Relaxed structures from a DFT study of the reaction O-H* + SiCl4 → O-SiCl3* + HCl (first ligand exchange) on amorphous SiO2 with 4.1 OH per nm²

They can include metastable forms and reference structures, such as a clean host or a free molecule. Learned potentials proposed many of the starting structures, and made any amorphous part.

A slab (Cl3H11O60Si30), relaxed in r2SCAN+rVV10 with the first 34 atoms held:
104
Lattice="12.0481 0 0 -0.1842 12.0409 0 0 0 27.5" pbc="T T F"
H 6.495 8.504 6
H 1.397 2.37 6.221
H 5.891 4.253 6.189
H 11.44 11.547 6.236
O 0.269 11.59 6.618
O 0.771 2.226 6.933
O 8.161 3.645 7.092
H 10.634 4.226 7.212
Si 6.606 3.958 7.436
Si 6.571 8.685 7.449
Si 0.771 0.764 7.654
O 7.192 10.182 7.744
H 2.94 4.14 7.884
Si 9.444 3.98 8.027
O 5.941 2.668 8.148
O 7.549 7.546 8.092
O 5.076 8.57 8.086
O 2.237 0.405 8.21
O 6.488 5.182 8.481
O 9.145 0.083 8.704
O 11.695 0.874 8.784
O 9.067 5.368 8.81
O 3.884 10.753 8.875
O 9.703 2.679 8.951
Si 7.654 6.183 8.968
Si 7.948 10.878 9
Si 3.326 0.06 9.346
Si 10.2 1.178 9.301
Si 4.285 9.267 9.312
O 8.806 9.659 9.647
O 2.968 8.441 9.835
O 6.863 11.426 10.101
O 5.329 9.28 10.562
O 2.308 11.819 10.685
Si 3.014 4.297 9.329
O 3.011 5.892 9.456
O 4.472 1.164 9.66
Si 5.362 2.516 9.668
O 4.387 3.751 9.987
O 1.812 3.585 10.153
O 7.311 6.427 10.529
Si 2.849 7.019 10.573
O 6.522 2.618 10.818
O 10.331 1.089 10.904
Si 9.204 9.469 11.213
O 1.408 6.781 11.277
O 11.731 3.267 11.534
O 10.687 9.994 11.501
O 4.139 7.025 11.57
Si 1.301 3.31 11.669
O 8.997 7.959 11.711
Si 7.104 11.478 11.703
O 9.037 3.175 11.764
Si 10.453 2.364 11.907
Si 4.959 8.398 11.911
Si 7.608 2.438 12.007
Si 7.652 7.081 11.96
Si 2.008 0.278 12.144
O 7.928 0.857 12.089
O 8.191 10.366 12.102
O 1.949 1.912 12.219
O 0.329 11.787 12.375
O 6.407 7.997 12.495
O 1.692 4.57 12.639
Si 1.171 6.12 12.749
O 5.856 11.266 12.707
Si 11.425 10.574 12.818
O 3.961 9.248 12.85
O 7.936 6.019 13.133
O 11.71 6.147 13.341
O 2.762 11.614 13.269
O 10.712 1.837 13.401
O 0.223 9.322 13.376
O 7.154 2.784 13.536
O 1.963 7.177 13.71
O 10.348 11.233 13.869
Si 3.355 10.262 13.96
Si 1.158 8.442 14.379
H 7.998 10.286 14.417
Si 5.955 11.21 14.353
Si 10.346 0.699 14.483
Si 8.269 6.367 14.702
O 9.7 7.14 14.732
Si 7.398 1.813 14.824
O 7.137 10.212 14.847
O 6.267 0.68 14.89
O 8.813 1.038 14.91
Si 11.202 6.561 14.861
O 2.274 9.488 14.889
O 4.568 10.661 14.937
H 7 8.173 15.202
O 7.11 7.234 15.401
O 0.14 7.743 15.424
O 8.534 4.995 15.52
O 11.337 0.758 15.753
H 7.831 4.384 15.774
O 11.268 5.285 15.848
H 10.391 4.906 16.011
O 7.181 2.749 16.146
H 11.449 1.588 16.221
Cl 4.462 2.486 17.363
Si 6.465 2.526 17.591
Cl 7.108 0.786 18.393
Cl 7.008 4.088 18.745
